Relaxed structures: I4/mcm Mo2B(001) on Fm-3m Ir2P(100)

1 cell of Mo2B(001) on 2 of Ir2P(100), with [100] along [001]; the film is strained by −0.1% and −0.1% in the plane and +0.1% along its normal. The learned potential PET-MAD placed the film on the substrate, for up to three pairs of terminations. DFT then relaxed up to 6 Å on each side of the interface, with the rest of the substrate held and the rest of the film rigid, and the same atoms of each slab alone.

The interface (10 B, 20 Ir, 20 Mo and 10 P atoms), relaxed in r2SCAN+rVV10:
60
Lattice="3.911 3.911 0 -3.911 3.911 0 0 0 38.4" pbc="T T F"
P -1.955 5.864 6.961
P 1.956 5.864 6.961
Ir 0.002 1.953 8.208
Ir -1.953 3.909 8.207
Ir 1.958 3.909 8.207
Ir 0.002 5.864 8.208
P -3.909 3.911 9.59
P 0.002 3.911 9.59
Ir 0.002 1.955 10.973
Ir -1.953 3.91 10.972
Ir 1.958 3.91 10.972
Ir 0.002 5.866 10.973
P -1.956 1.956 12.343
P 1.956 1.956 12.343
Ir 0 1.956 13.726
Ir -1.956 3.911 13.726
Ir 1.955 3.911 13.726
Ir 0 5.866 13.726
P -3.91 3.911 15.1
P -0.003 3.91 15.1
Ir -0.002 1.955 16.484
Ir -1.957 3.91 16.495
Ir 1.954 3.91 16.493
Ir -0.002 5.866 16.487
P 1.953 1.955 17.847
P 1.953 5.865 17.847
Ir -0.003 1.954 19.271
Ir -1.959 3.91 19.301
Ir 1.952 3.91 19.302
Ir -0.003 5.865 19.281
Mo -1.949 2.122 21.233
Mo 0.129 3.904 21.151
Mo 3.775 3.915 21.15
Mo -1.969 5.698 21.233
B -0.004 5.865 22.511
B -0.004 1.954 22.639
Mo 1.989 2.605 23.688
Mo -3.269 3.871 23.67
Mo -0.65 3.948 23.671
Mo 1.913 5.214 23.688
B -0.004 1.954 24.656
B -0.004 5.865 25.008
Mo -1.902 2.574 26.041
Mo 0.614 3.85 26.044
Mo 3.288 3.969 26.044
Mo -2.018 5.244 26.041
B -0.004 5.865 27.039
B -0.004 1.955 27.393
Mo 1.995 2.571 28.413
Mo -3.299 3.866 28.415
Mo -0.622 3.952 28.415
Mo 1.909 5.247 28.415
B -0.004 1.953 29.527
B -0.003 5.865 29.636
Mo -1.959 2.575 30.757
Mo 0.62 3.909 30.757
Mo 3.284 3.912 30.758
Mo -1.961 5.241 30.757
B -0.004 1.954 31.415
B -0.005 5.864 31.456

The strained slab of I4/mcm Mo2B(001) alone (10 B and 20 Mo atoms), relaxed in r2SCAN+rVV10:
30
Lattice="3.911 3.911 0 -3.911 3.911 0 0 0 24" pbc="T T F"
Mo -1.833 2.577 6.971
Mo 0.62 3.783 6.972
Mo 3.28 4.037 6.971
Mo -2.088 5.24 6.972
B -0.005 5.865 7.783
B -0.005 1.954 8.281
Mo 2.019 2.559 9.244
Mo -3.31 3.84 9.243
Mo -0.611 3.978 9.244
Mo 1.882 5.259 9.244
B -0.005 1.954 10.267
B -0.005 5.864 10.636
Mo -1.897 2.58 11.629
Mo 0.622 3.846 11.629
Mo 3.279 3.972 11.629
Mo -2.024 5.237 11.629
B -0.005 5.864 12.621
B -0.005 1.954 12.975
Mo 1.994 2.571 13.996
Mo -3.3 3.865 13.998
Mo -0.623 3.951 13.997
Mo 1.908 5.247 13.997
B -0.005 1.952 15.109
B -0.004 5.864 15.218
Mo -1.959 2.575 16.339
Mo 0.619 3.908 16.339
Mo 3.284 3.912 16.341
Mo -1.962 5.24 16.34
B -0.005 1.953 16.997
B -0.006 5.863 17.038

The interface (10 B, 20 Ir, 20 Mo and 10 P atoms), relaxed in r2SCAN+rVV10:
60
Lattice="3.911 3.911 0 -3.911 3.911 0 0 0 38.4" pbc="T T F"
P -1.955 5.864 6.879
P 1.956 5.864 6.879
Ir 0.002 1.953 8.126
Ir -1.953 3.909 8.125
Ir 1.958 3.909 8.125
Ir 0.002 5.864 8.126
P -3.909 3.911 9.508
P 0.002 3.911 9.508
Ir 0.002 1.955 10.891
Ir -1.953 3.91 10.891
Ir 1.958 3.91 10.891
Ir 0.002 5.866 10.891
P -1.956 1.956 12.261
P 1.956 1.956 12.261
Ir 0 1.956 13.644
Ir -1.956 3.911 13.644
Ir 1.955 3.911 13.644
Ir 0 5.866 13.644
P -3.911 3.91 15.01
P 0.002 3.904 15.01
Ir 0.006 1.887 16.432
Ir -1.895 3.904 16.383
Ir 1.9 3.898 16.443
Ir -0.001 5.911 16.393
P 1.972 5.843 17.762
P -1.925 5.889 17.799
Ir -1.28 3.862 19.027
Ir 0.096 6.29 19.137
Ir 0.084 1.406 19.206
Ir 1.584 3.945 19.333
B -2.448 4.363 20.603
Mo -1.822 2.223 21.227
Mo 3.351 3.667 21.377
Mo -0.315 4.862 21.362
Mo 0.891 2.412 21.54
B -2.372 4.25 22.403
B 1.523 4.312 22.775
Mo 0.919 6.307 23.737
Mo -0.37 0.993 23.77
Mo 2.166 2.262 23.778
Mo -0.5 3.636 23.765
B 1.513 4.286 24.736
B -2.395 4.272 25.151
Mo -1.774 2.244 26.13
Mo 0.891 2.398 26.125
Mo 3.392 3.652 26.128
Mo -0.366 4.897 26.126
B -2.398 4.275 27.101
B 1.512 4.275 27.535
Mo -0.382 0.985 28.514
Mo 2.133 2.258 28.515
Mo -0.503 3.653 28.514
Mo 0.891 6.291 28.515
B 1.512 4.274 29.531
B -2.399 4.275 29.798
Mo -1.811 2.281 30.831
Mo 0.919 2.359 30.831
Mo 3.425 3.68 30.831
Mo -0.404 4.862 30.831
B -2.404 4.274 31.556

The strained slab of I4/mcm Mo2B(001) alone (10 B and 20 Mo atoms), relaxed in r2SCAN+rVV10:
30
Lattice="3.911 3.911 0 -3.911 3.911 0 0 0 24" pbc="T T F"
B -2.389 4.277 6.553
Mo -1.787 2.275 7.304
Mo 0.919 2.368 7.304
Mo 3.43 3.674 7.304
Mo -0.387 4.879 7.304
B -2.389 4.277 8.359
B 1.522 4.277 8.619
Mo -0.376 0.972 9.623
Mo 2.128 2.263 9.622
Mo -0.491 3.671 9.622
Mo 0.916 6.29 9.623
B 1.522 4.277 10.622
B -2.39 4.276 11.024
Mo -1.765 2.245 12.002
Mo 0.899 2.399 11.998
Mo 3.4 3.653 12
Mo -0.358 4.897 11.998
B -2.39 4.276 12.974
B 1.521 4.276 13.407
Mo -0.374 0.986 14.386
Mo 2.142 2.259 14.388
Mo -0.495 3.654 14.386
Mo 0.899 6.292 14.387
B 1.521 4.275 15.403
B -2.391 4.276 15.67
Mo -1.803 2.282 16.703
Mo 0.927 2.36 16.703
Mo 3.434 3.681 16.703
Mo -0.395 4.862 16.704
B -2.395 4.275 17.428

The interface (10 B, 20 Ir, 20 Mo and 10 P atoms), relaxed in r2SCAN+rVV10:
60
Lattice="3.911 3.911 0 -3.911 3.911 0 0 0 38.4" pbc="T T F"
P -1.955 5.864 7.17
P 1.956 5.864 7.17
Ir 0.002 1.953 8.416
Ir -1.953 3.909 8.416
Ir 1.958 3.909 8.416
Ir 0.002 5.864 8.416
P -3.909 3.911 9.799
P 0.002 3.911 9.799
Ir 0.002 1.955 11.182
Ir -1.953 3.91 11.181
Ir 1.958 3.91 11.181
Ir 0.002 5.866 11.182
P -1.956 1.956 12.552
P 1.956 1.956 12.552
Ir 0 1.956 13.935
Ir -1.956 3.911 13.935
Ir 1.955 3.911 13.935
Ir 0 5.866 13.935
P -3.909 3.911 15.307
P -0.011 3.908 15.312
Ir 0 1.959 16.731
Ir -1.966 3.901 16.685
Ir 1.957 3.924 16.68
Ir -0.01 5.861 16.727
P 1.956 1.987 18.043
P 1.943 5.836 18.07
Ir -1.841 3.961 19.401
Ir 1.9 3.84 19.471
Ir -0.064 1.81 19.575
Ir 0.101 6.004 19.595
B 0.028 3.918 20.228
B -2.742 4.639 21.107
Mo -2.052 2.482 21.768
Mo 3.151 3.894 21.788
Mo 0.688 2.691 21.988
Mo -0.713 5.131 21.978
B -2.683 4.466 22.919
B 1.323 4.551 23.201
Mo -0.612 1.216 24.247
Mo 0.672 6.516 24.229
Mo 1.928 2.5 24.281
Mo -0.709 3.862 24.264
B 1.288 4.521 25.24
B -2.633 4.498 25.636
Mo -2.013 2.477 26.624
Mo 0.652 2.631 26.62
Mo 3.153 3.885 26.622
Mo -0.605 5.129 26.621
B -2.636 4.508 27.604
B 1.274 4.506 28.023
Mo -0.598 1.204 28.999
Mo 1.883 2.467 29.003
Mo -0.764 3.898 29.002
Mo 0.664 6.545 29.001
B 1.274 4.507 29.941
B -2.641 4.506 30.613
Mo -1.993 2.39 31.281
Mo 0.621 2.714 31.278
Mo 3.065 3.857 31.276
Mo -0.52 5.147 31.28

The strained slab of I4/mcm Mo2B(001) alone (10 B and 20 Mo atoms), relaxed in r2SCAN+rVV10:
30
Lattice="3.911 3.911 0 -3.911 3.911 0 0 0 24" pbc="T T F"
B -2.635 4.517 6.931
B 1.276 4.517 6.952
Mo -2.011 2.557 7.662
Mo 0.651 2.566 7.662
Mo 3.227 3.893 7.663
Mo -0.675 5.141 7.662
B -2.635 4.517 8.794
B 1.276 4.517 8.911
Mo -0.642 1.209 10.011
Mo 1.879 2.524 10.011
Mo -0.717 3.914 10.011
Mo 0.673 6.51 10.012
B 1.276 4.518 11.05
B -2.636 4.516 11.386
Mo -2.012 2.485 12.385
Mo 0.653 2.639 12.381
Mo 3.154 3.893 12.383
Mo -0.604 5.138 12.382
B -2.635 4.516 13.365
B 1.275 4.515 13.784
Mo -0.597 1.213 14.761
Mo 1.884 2.476 14.764
Mo -0.763 3.907 14.763
Mo 0.665 6.554 14.762
B 1.275 4.516 15.702
B -2.64 4.515 16.374
Mo -1.992 2.398 17.042
Mo 0.622 2.723 17.039
Mo 3.066 3.866 17.037
Mo -0.519 5.155 17.041
